Relaxed crystal structures

Nd3SbO7 (Cmcm), relaxed in r2SCANh:
{"group": "Cmcm", "cell": {"a": 7.65, "b": 10.861, "c": 7.694}, "sites": [["Nd", "4a", 0, 0, 0], ["Nd", "8g", 0.2339, 0.2668, 0.25], ["Sb", "4b", 0, 0.5, 0], ["O", "4c", 0, 0.1344, 0.25], ["O", "4c", 0, 0.4399, 0.25], ["O", "4c", 0, 0.8703, 0.25], ["O", "16h", 0.1895, 0.3784, 0.5281]]}

Lu3TaO7 (Pnma), relaxed in r2SCANh:
{"group": "Pnma", "cell": {"a": 7.267, "b": 10.333, "c": 7.42}, "sites": [["Lu", "4c", -0.0174, 0.25, 0.2982], ["Lu", "8d", 0.2517, 0.4792, 0.5319], ["Ta", "4c", -0.0023, 0.25, 0.7503], ["O", "8d", 0.9602, 0.3759, 0.5443], ["O", "8d", 0.5429, 0.3917, 0.5906], ["O", "8d", 0.2407, 0.3842, 0.2679], ["O", "4c", 0.2512, 0.25, 0.656]]}

Lu3TaO7 (P-1), relaxed in r2SCANh:
{"group": "P-1", "cell": {"a": 6.346, "b": 6.229, "c": 7.427, "alpha": 90.34, "beta": 73.26, "gamma": 97.82}, "sites": [["Lu", "2i", 0.0074, 0.4553, 0.2508], ["Lu", "2i", 0.5467, 0.2677, 0.1066], ["Lu", "2i", 0.5384, 0.2647, 0.615], ["Ta", "1a", 0, 0, 0], ["Ta", "1b", 0, 0, 0.5], ["O", "2i", 0.048, 0.0945, 0.2372], ["O", "2i", 0.9317, 0.2934, 0.9799], ["O", "2i", 0.336, 0.0735, 0.8909], ["O", "2i", 0.9269, 0.294, 0.5532], ["O", "2i", 0.3246, 0.0796, 0.4521], ["O", "2i", 0.3605, 0.5372, 0.1594], ["O", "2i", 0.3458, 0.5553, 0.6658]]}

YbHf3O7 (Cmcm), relaxed in r2SCANh:
{"group": "Cmcm", "cell": {"a": 7.342, "b": 10.337, "c": 7.164}, "sites": [["Yb", "4a", 0, 0, 0], ["Hf", "8g", 0.2315, 0.2645, 0.25], ["Hf", "4b", 0, 0.5, 0], ["O", "4c", 0, 0.1562, 0.25], ["O", "4c", 0, 0.4073, 0.25], ["O", "4c", 0, 0.8442, 0.25], ["O", "16h", 0.2039, 0.3664, 0.5393]]}

Lu3TaO7 (R3m), relaxed in r2SCANh:
{"group": "R3m", "cell": {"a": 8.503, "c": 8.229}, "sites": [["Lu", "9b", 0.1988, 0.8012, 0.34], ["Ta", "3a", 0, 0, 1.0455], ["O", "9b", 0.1154, 0.8846, 0.1276], ["O", "9b", 0.7999, 0.2001, 0.9063], ["O", "3a", 0, 0, 0.8141]]}

Y3TaO7 (C2221), relaxed in r2SCANh:
{"group": "C222_1", "cell": {"a": 7.491, "b": 10.472, "c": 7.418}, "sites": [["Y", "4a", 0.0322, 0, 0], ["Y", "8c", 0.2329, 0.2674, 0.2422], ["Ta", "4a", 0.0018, 0.5, 0], ["O", "4b", 0, 0.1396, 0.25], ["O", "4b", 0, 0.4333, 0.25], ["O", "4b", 0, 0.8711, 0.25], ["O", "8c", 0.2045, 0.3772, 0.5245], ["O", "8c", 0.8197, 0.3718, 0.5421]]}

Lu3TaO7 (P21/c), relaxed in r2SCANh:
{"group": "P2_1/c", "cell": {"a": 6.24, "b": 7.428, "c": 12.137, "beta": 98.02}, "sites": [["Lu", "4e", 0.4535, 0.1282, 0.7523], ["Lu", "4e", 0.2642, 0.1092, 0.022], ["Lu", "4e", 0.2697, 0.6275, 0.0194], ["Ta", "4e", -0.0004, 0.8832, 0.7498], ["O", "4e", 0.0977, 0.1321, 0.7824], ["O", "4e", 0.2933, 0.8395, 0.7187], ["O", "4e", 0.2934, 0.4127, 0.7115], ["O", "4e", 0.0738, 0.8532, 0.9242], ["O", "4e", 0.0733, 0.4325, 0.9052], ["O", "4e", 0.5345, 0.1269, 0.9294], ["O", "4e", 0.5612, 0.6272, 0.925]]}

Lu3TaO7 (P-1), relaxed in r2SCANh:
{"group": "P-1", "cell": {"a": 8.257, "b": 8.257, "c": 9.478, "alpha": 66.13, "beta": 89.1, "gamma": 71.58}, "sites": [["Lu", "2i", 0.0381, 0.1223, 0.3061], ["Lu", "2i", 0.1001, 0.2476, 0.6503], ["Lu", "2i", 0.217, 0.3782, 0.9531], ["Lu", "2i", 0.2997, 0.5886, 0.5699], ["Lu", "2i", 0.3883, 0.7485, 0.8472], ["Lu", "2i", 0.4584, 0.891, 0.1937], ["Ta", "1a", 0, 0, 0], ["Ta", "1f", 0.5, 0, 0.5], ["Ta", "2i", 0.2579, 0.4963, 0.2556], ["O", "2i", 0.0452, 0.8336, 0.4788], ["O", "2i", 0.0841, 0.7436, 0.1642], ["O", "2i", 0.1052, 0.3967, 0.1791], ["O", "2i", 0.1329, 0.9464, 0.841], ["O", "2i", 0.1527, 0.474, 0.4456], ["O", "2i", 0.1728, 0.0752, 0.08], ["O", "2i", 0.2187, 0.6475, 0.767], ["O", "2i", 0.2763, 0.3288, 0.7487], ["O", "2i", 0.318, 0.9911, 0.3774], ["O", "2i", 0.3578, 0.0521, 0.6541], ["O", "2i", 0.359, 0.513, 0.0655], ["O", "2i", 0.4064, 0.6156, 0.3333], ["O", "2i", 0.4655, 0.27, 0.3592], ["O", "2i", 0.476, 0.1643, 0.0226]]}
